Relaxed surfaces of Ti3CuC2 (P63/mmc)

Miller indices refer to the conventional cell with roughly a = 3.1 Å, c = 17.7 Å. A slab's termination, or an adsorbate's site, needn't be the most stable one. Unless it was free, the lattice is the bulk crystal's, which may come from another functional.

A (0001) slab (4 C, 2 Cu and 6 Ti atoms, net moment 1.9 μB), relaxed in r2SCAN with the first 5 atoms held:
12
Lattice="3.058 0 0 -1.529 2.6483 0 0 0 30.4537" pbc="T T F"
Ti 0 0 11.803
C 1.529 0.883 13.099
Ti 0 1.766 14.198
Cu 0 0 16.256
Ti 0 1.766 18.313
Cu 0 0 7.448
Ti 1.529 0.883 9.425
C 0 1.766 10.502
C 1.529 0.883 19.411
Ti 0 0 20.696
C 0 1.766 22.007
Ti 1.529 0.883 23.063
